Relaxed structures from a DFT study of chain-C6 adsorbed on Si-terminated IrSi(011) (axes b < a < c)

They can include metastable forms and reference structures, such as a clean host or a free molecule. Learned potentials proposed many of the starting structures, and made any amorphous part.

A slab (C6Ir48Si48), relaxed in rev-vdW-DF2 with the first 48 atoms held:
102
Lattice="13.176 0 0 -5.5698 11.9409 0 0 0 22.5" pbc="T T F"
Si 6.923 2.416 6
Si -0.296 2.818 6
Si 2.237 5.401 6
Si 8.194 5.803 6
Si -2.449 8.386 6
Si 3.507 8.788 6
Si 6.04 11.371 6
Si -1.179 11.774 6
Ir 0.398 0.6 6.788
Ir 4.62 2.107 6.788
Ir 8.888 3.585 6.788
Ir -0.066 5.092 6.788
Ir 4.201 6.571 6.788
Ir 8.423 8.078 6.788
Ir -0.485 9.556 6.788
Ir 3.737 11.063 6.788
Ir 6.696 0.194 7.05
Ir 10.963 1.672 7.05
Ir 2.009 3.179 7.05
Ir 6.277 4.657 7.05
Ir -2.677 6.164 7.05
Ir 1.59 7.643 7.05
Ir 5.812 9.15 7.05
Ir -3.096 10.628 7.05
Si 2.703 0.961 7.837
Si 8.66 1.364 7.837
Si 11.193 3.947 7.837
Si 3.973 4.349 7.837
Si 6.506 6.932 7.837
Si -0.713 7.334 7.837
Si 1.82 9.917 7.837
Si 7.777 10.319 7.837
Si 12.434 0.724 8.916
Si 5.215 1.126 8.916
Si 7.747 3.709 8.916
Si 0.528 4.111 8.916
Si 3.061 6.694 8.916
Si 9.018 7.096 8.916
Si -1.625 9.68 8.916
Si 4.331 10.082 8.916
Ir 10.131 0.415 9.704
Ir 1.222 1.894 9.704
Ir 5.444 3.401 9.704
Ir 9.712 4.879 9.704
Ir 0.758 6.386 9.704
Ir 5.025 7.864 9.704
Ir -3.929 9.371 9.704
Ir 0.339 10.849 9.704
Ir 7.522 1.499 9.911
Ir -1.369 2.978 9.91
Ir 2.835 4.497 9.915
Ir 7.116 5.954 9.9
Ir -1.84 7.48 9.896
Ir 2.421 8.951 9.927
Ir 6.637 10.455 9.918
Ir -2.255 11.939 9.919
Si 3.505 2.285 10.734
Si 9.514 2.652 10.731
Si -1.177 5.259 10.721
Si 4.822 5.644 10.74
Si 7.292 8.25 10.736
Si -4.552 11.604 10.725
Si 0.094 8.634 10.8
Si 2.632 11.229 10.768
Si -3.275 8.453 11.815
Si 0.122 2.106 11.893
Si 6.149 2.503 11.881
Si 8.639 5.083 11.923
Si 1.432 5.503 11.9
Si 3.91 8.133 11.894
Si -0.693 11.121 11.861
Si 5.291 11.437 11.901
Ir 10.997 1.835 12.545
Ir -2.514 6.283 12.492
Ir 6.88 0.308 12.634
Ir 2.146 3.271 12.587
Ir 6.288 4.84 12.575
Ir 1.546 7.868 12.574
Ir 5.984 9.23 12.638
Ir -2.958 10.747 12.561
Ir 7.999 7.288 12.725
Ir 4.203 1.353 12.778
Ir 8.39 2.867 12.762
Ir -0.52 4.317 12.765
Ir 3.67 5.883 12.786
Ir 3.334 10.311 12.832
Ir 7.556 11.754 12.806
Ir -0.992 8.927 13.184
Si 9.151 0.658 13.449
Si 1.878 1.029 13.412
Si 4.407 3.634 13.391
Si -0.334 6.61 13.443
Si 5.667 7.023 13.415
Si 1.029 10.058 13.501
Si 10.383 3.967 13.643
Si 8.228 9.551 13.663
C -2.616 9.608 14.205
C -3.639 9.166 15.016
C 10.114 4.456 15.363
C -3.591 8.015 15.771
C 9.867 5.556 15.901
C 9.647 6.847 16.183

A slab (C6Ir48Si48), relaxed in rev-vdW-DF2 with the first 48 atoms held:
102
Lattice="13.176 0 0 -5.5698 11.9409 0 0 0 22.5" pbc="T T F"
Si 6.923 2.416 6
Si -0.296 2.818 6
Si 2.237 5.401 6
Si 8.194 5.803 6
Si -2.449 8.386 6
Si 3.507 8.788 6
Si 6.04 11.371 6
Si -1.179 11.774 6
Ir 0.398 0.6 6.788
Ir 4.62 2.107 6.788
Ir 8.888 3.585 6.788
Ir -0.066 5.092 6.788
Ir 4.201 6.571 6.788
Ir 8.423 8.078 6.788
Ir -0.485 9.556 6.788
Ir 3.737 11.063 6.788
Ir 6.696 0.194 7.05
Ir 10.963 1.672 7.05
Ir 2.009 3.179 7.05
Ir 6.277 4.657 7.05
Ir -2.677 6.164 7.05
Ir 1.59 7.643 7.05
Ir 5.812 9.15 7.05
Ir -3.096 10.628 7.05
Si 2.703 0.961 7.837
Si 8.66 1.364 7.837
Si 11.193 3.947 7.837
Si 3.973 4.349 7.837
Si 6.506 6.932 7.837
Si -0.713 7.334 7.837
Si 1.82 9.917 7.837
Si 7.777 10.319 7.837
Si 12.434 0.724 8.916
Si 5.215 1.126 8.916
Si 7.747 3.709 8.916
Si 0.528 4.111 8.916
Si 3.061 6.694 8.916
Si 9.018 7.096 8.916
Si -1.625 9.68 8.916
Si 4.331 10.082 8.916
Ir 10.131 0.415 9.704
Ir 1.222 1.894 9.704
Ir 5.444 3.401 9.704
Ir 9.712 4.879 9.704
Ir 0.758 6.386 9.704
Ir 5.025 7.864 9.704
Ir -3.929 9.371 9.704
Ir 0.339 10.849 9.704
Ir 7.519 1.504 9.92
Ir -1.386 2.979 9.922
Ir 2.832 4.482 9.918
Ir 7.108 5.963 9.926
Ir -1.843 7.477 9.918
Ir 2.446 8.949 9.946
Ir 6.635 10.471 9.919
Ir -2.257 11.921 9.901
Si 3.489 2.28 10.725
Si -1.168 5.252 10.745
Si 4.815 5.615 10.742
Si 7.306 8.254 10.718
Si 0.143 8.614 10.74
Si 2.626 11.252 10.696
Si -4.553 11.608 10.726
Si 9.466 2.665 10.813
Si 6.098 2.436 11.796
Si 8.638 5.133 11.836
Si 0.11 2.12 11.871
Si 1.469 5.417 11.899
Si 3.887 7.961 11.889
Si -3.256 8.454 11.87
Si -0.742 11.04 11.879
Si 5.142 11.442 11.932
Ir 6.899 0.255 12.548
Ir 5.906 9.194 12.542
Ir 10.94 1.829 12.565
Ir 2.167 3.212 12.64
Ir 6.373 4.759 12.585
Ir -2.512 6.256 12.588
Ir 1.566 7.723 12.575
Ir -3.101 10.788 12.569
Ir 4.184 1.278 12.691
Ir 3.208 10.154 12.68
Ir -0.504 4.282 12.802
Ir 3.725 5.729 12.83
Ir 7.98 7.3 12.759
Ir -1.019 8.823 12.78
Ir 7.442 11.813 12.755
Ir 8.362 2.993 13.14
Si 1.836 1.008 13.417
Si -0.27 6.56 13.448
Si 5.657 6.964 13.437
Si 8.173 9.577 13.366
Si 10.392 4.084 13.496
Si 0.911 9.876 13.622
Si 4.422 3.503 13.689
Si 9.269 1.044 13.952
C 6.735 3.558 14.207
C 2.704 11.468 14.168
C 1.351 11.381 14.69
C 5.736 2.984 14.975
C 6.327 0.503 15.407
C 5.956 1.686 15.453

A slab (C6Ir48Si48), relaxed in rev-vdW-DF2 with the first 48 atoms held:
102
Lattice="13.176 0 0 -5.5698 11.9409 0 0 0 22.5" pbc="T T F"
Si 6.923 2.416 6
Si -0.296 2.818 6
Si 2.237 5.401 6
Si 8.194 5.803 6
Si -2.449 8.386 6
Si 3.507 8.788 6
Si 6.04 11.371 6
Si -1.179 11.774 6
Ir 0.398 0.6 6.788
Ir 4.62 2.107 6.788
Ir 8.888 3.585 6.788
Ir -0.066 5.092 6.788
Ir 4.201 6.571 6.788
Ir 8.423 8.078 6.788
Ir -0.485 9.556 6.788
Ir 3.737 11.063 6.788
Ir 6.696 0.194 7.05
Ir 10.963 1.672 7.05
Ir 2.009 3.179 7.05
Ir 6.277 4.657 7.05
Ir -2.677 6.164 7.05
Ir 1.59 7.643 7.05
Ir 5.812 9.15 7.05
Ir -3.096 10.628 7.05
Si 2.703 0.961 7.837
Si 8.66 1.364 7.837
Si 11.193 3.947 7.837
Si 3.973 4.349 7.837
Si 6.506 6.932 7.837
Si -0.713 7.334 7.837
Si 1.82 9.917 7.837
Si 7.777 10.319 7.837
Si 12.434 0.724 8.916
Si 5.215 1.126 8.916
Si 7.747 3.709 8.916
Si 0.528 4.111 8.916
Si 3.061 6.694 8.916
Si 9.018 7.096 8.916
Si -1.625 9.68 8.916
Si 4.331 10.082 8.916
Ir 10.131 0.415 9.704
Ir 1.222 1.894 9.704
Ir 5.444 3.401 9.704
Ir 9.712 4.879 9.704
Ir 0.758 6.386 9.704
Ir 5.025 7.864 9.704
Ir -3.929 9.371 9.704
Ir 0.339 10.849 9.704
Ir 7.519 1.509 9.894
Ir -1.382 2.964 9.912
Ir 2.834 4.487 9.908
Ir 7.111 5.958 9.915
Ir -1.85 7.46 9.908
Ir -2.256 11.925 9.91
Ir 2.444 8.983 9.996
Ir 6.653 10.474 9.999
Si 3.505 2.266 10.713
Si 9.495 2.648 10.739
Si -1.177 5.242 10.722
Si 4.815 5.619 10.718
Si 7.34 8.229 10.722
Si 0.128 8.602 10.739
Si 2.628 11.261 10.707
Si -4.522 11.616 10.716
Si 3.837 7.973 11.845
Si -3.264 8.39 11.84
Si 5.145 11.406 11.812
Si 0.045 2.036 11.864
Si 6.087 2.406 11.862
Si 8.566 5.063 11.871
Si 1.4 5.405 11.883
Si -0.84 10.992 11.859
Ir 6.804 0.179 12.487
Ir 2.107 3.167 12.523
Ir 6.251 4.732 12.539
Ir -3.16 10.727 12.535
Ir 10.886 1.771 12.563
Ir -2.566 6.184 12.554
Ir 1.54 7.719 12.611
Ir 5.833 9.091 12.593
Ir 4.152 1.241 12.747
Ir 7.388 11.714 12.719
Ir 8.301 2.833 12.785
Ir -0.543 4.236 12.758
Ir 3.65 5.771 12.776
Ir 7.957 7.261 12.774
Ir -1.046 8.771 12.781
Ir 3.261 10.161 12.788
Si 4.359 3.515 13.39
Si 10.303 3.97 13.418
Si -0.32 6.509 13.429
Si 5.667 6.845 13.428
Si 0.906 9.95 13.439
Si 8.92 0.681 13.542
Si 1.897 0.983 13.536
Si 8.399 9.408 13.643
C 5.814 9.703 14.545
C 0.598 0.505 14.745
C 3.768 11.264 14.693
C 4.615 10.304 14.77
C 7.104 10.19 14.867
C 7.471 11.491 15.168

A slab (C6Ir48Si48), relaxed in rev-vdW-DF2 with the first 48 atoms held:
102
Lattice="13.176 0 0 -5.5698 11.9409 0 0 0 22.5" pbc="T T F"
Si 6.923 2.416 6
Si -0.296 2.818 6
Si 2.237 5.401 6
Si 8.194 5.803 6
Si -2.449 8.386 6
Si 3.507 8.788 6
Si 6.04 11.371 6
Si -1.179 11.774 6
Ir 0.398 0.6 6.788
Ir 4.62 2.107 6.788
Ir 8.888 3.585 6.788
Ir -0.066 5.092 6.788
Ir 4.201 6.571 6.788
Ir 8.423 8.078 6.788
Ir -0.485 9.556 6.788
Ir 3.737 11.063 6.788
Ir 6.696 0.194 7.05
Ir 10.963 1.672 7.05
Ir 2.009 3.179 7.05
Ir 6.277 4.657 7.05
Ir -2.677 6.164 7.05
Ir 1.59 7.643 7.05
Ir 5.812 9.15 7.05
Ir -3.096 10.628 7.05
Si 2.703 0.961 7.837
Si 8.66 1.364 7.837
Si 11.193 3.947 7.837
Si 3.973 4.349 7.837
Si 6.506 6.932 7.837
Si -0.713 7.334 7.837
Si 1.82 9.917 7.837
Si 7.777 10.319 7.837
Si 12.434 0.724 8.916
Si 5.215 1.126 8.916
Si 7.747 3.709 8.916
Si 0.528 4.111 8.916
Si 3.061 6.694 8.916
Si 9.018 7.096 8.916
Si -1.625 9.68 8.916
Si 4.331 10.082 8.916
Ir 10.131 0.415 9.704
Ir 1.222 1.894 9.704
Ir 5.444 3.401 9.704
Ir 9.712 4.879 9.704
Ir 0.758 6.386 9.704
Ir 5.025 7.864 9.704
Ir -3.929 9.371 9.704
Ir 0.339 10.849 9.704
Ir -1.372 2.967 9.914
Ir 2.844 4.495 9.926
Ir -1.856 7.468 9.885
Ir 2.43 8.937 9.91
Ir 6.638 10.484 9.941
Ir -2.262 11.929 9.912
Ir 7.547 1.529 9.953
Ir 7.101 5.949 9.998
Si 3.489 2.277 10.716
Si 9.559 2.635 10.73
Si -1.17 5.247 10.725
Si 4.817 5.624 10.732
Si 7.288 8.288 10.69
Si 0.127 8.606 10.717
Si 2.643 11.214 10.715
Si -4.546 11.61 10.733
Si 6.028 2.423 11.825
Si 8.566 5.038 11.816
Si 0.031 2.111 11.909
Si 1.388 5.409 11.885
Si 3.949 8.01 11.926
Si -3.326 8.422 11.872
Si -0.814 11.008 11.868
Si 5.215 11.46 11.878
Ir 6.795 0.178 12.52
Ir -2.589 6.21 12.456
Ir 1.593 7.74 12.532
Ir 2.11 3.21 12.566
Ir 5.953 9.237 12.562
Ir -3.107 10.749 12.558
Ir 4.13 1.255 12.741
Ir 10.887 1.853 12.664
Ir 8.218 2.72 12.745
Ir 7.852 7.227 12.688
Ir -0.574 4.292 12.81
Ir 3.67 5.733 12.777
Ir -1.048 8.763 12.768
Ir 3.295 10.228 12.759
Ir 7.447 11.792 12.768
Ir 6.357 4.651 12.992
Si 1.8 0.999 13.412
Si -0.334 6.559 13.402
Si 0.946 9.922 13.374
Si 9.052 0.552 13.465
Si 4.334 3.472 13.493
Si 8.26 9.636 13.572
Si 10.291 4.055 13.664
Si 5.499 6.672 13.799
C 7.934 4.072 14.176
C 6.446 8.135 14.23
C 7.817 8.201 14.72
C 8.952 4.639 14.932
C 8.755 5.926 15.428
C 8.398 7.114 15.408

A slab (C6Ir48Si48), relaxed in rev-vdW-DF2 with the first 48 atoms held:
102
Lattice="13.176 0 0 -5.5698 11.9409 0 0 0 22.5" pbc="T T F"
Si 6.923 2.416 6
Si -0.296 2.818 6
Si 2.237 5.401 6
Si 8.194 5.803 6
Si -2.449 8.386 6
Si 3.507 8.788 6
Si 6.04 11.371 6
Si -1.179 11.774 6
Ir 0.398 0.6 6.788
Ir 4.62 2.107 6.788
Ir 8.888 3.585 6.788
Ir -0.066 5.092 6.788
Ir 4.201 6.571 6.788
Ir 8.423 8.078 6.788
Ir -0.485 9.556 6.788
Ir 3.737 11.063 6.788
Ir 6.696 0.194 7.05
Ir 10.963 1.672 7.05
Ir 2.009 3.179 7.05
Ir 6.277 4.657 7.05
Ir -2.677 6.164 7.05
Ir 1.59 7.643 7.05
Ir 5.812 9.15 7.05
Ir -3.096 10.628 7.05
Si 2.703 0.961 7.837
Si 8.66 1.364 7.837
Si 11.193 3.947 7.837
Si 3.973 4.349 7.837
Si 6.506 6.932 7.837
Si -0.713 7.334 7.837
Si 1.82 9.917 7.837
Si 7.777 10.319 7.837
Si 12.434 0.724 8.916
Si 5.215 1.126 8.916
Si 7.747 3.709 8.916
Si 0.528 4.111 8.916
Si 3.061 6.694 8.916
Si 9.018 7.096 8.916
Si -1.625 9.68 8.916
Si 4.331 10.082 8.916
Ir 10.131 0.415 9.704
Ir 1.222 1.894 9.704
Ir 5.444 3.401 9.704
Ir 9.712 4.879 9.704
Ir 0.758 6.386 9.704
Ir 5.025 7.864 9.704
Ir -3.929 9.371 9.704
Ir 0.339 10.849 9.704
Ir 7.514 1.498 9.905
Ir -1.382 2.97 9.925
Ir 2.818 4.467 9.895
Ir 7.119 5.954 9.87
Ir -1.852 7.472 9.921
Ir 2.438 8.95 9.913
Ir 6.641 10.447 9.902
Ir -2.263 11.934 9.914
Si -1.188 5.252 10.738
Si 4.81 5.64 10.668
Si 7.306 8.227 10.746
Si 0.132 8.625 10.723
Si 2.652 11.23 10.717
Si -4.561 11.603 10.741
Si 3.498 2.271 10.758
Si 9.498 2.642 10.759
Si 5.253 11.417 11.842
Si 0.091 2.119 11.89
Si 6.069 2.5 11.862
Si 8.599 5.075 11.857
Si 1.422 5.428 11.875
Si 3.951 8.035 11.918
Si -3.252 8.44 11.895
Si -0.804 11.098 11.888
Ir 6.284 4.849 12.404
Ir 1.598 7.775 12.53
Ir 6.832 0.246 12.56
Ir 10.942 1.788 12.613
Ir 2.154 3.237 12.606
Ir -2.561 6.214 12.596
Ir 5.96 9.205 12.575
Ir -3.1 10.782 12.591
Ir 3.668 5.799 12.681
Ir 3.324 10.256 12.748
Ir 4.192 1.357 12.8
Ir 8.327 2.839 12.804
Ir -0.523 4.303 12.793
Ir 7.968 7.259 12.79
Ir -0.997 8.835 12.784
Ir 7.478 11.813 12.799
Si 1.846 1.036 13.43
Si 10.322 3.982 13.445
Si -0.291 6.586 13.39
Si 8.188 9.55 13.414
Si 1.007 9.964 13.385
Si 4.404 3.655 13.614
Si 5.644 6.973 13.634
Si 9.309 0.456 13.71
C 7.704 1.16 14.262
C 7.03 2.06 14.989
C 5.32 3.905 15.326
C 5.39 6.473 15.387
C 6.256 2.947 15.463
C 5.368 5.257 15.673
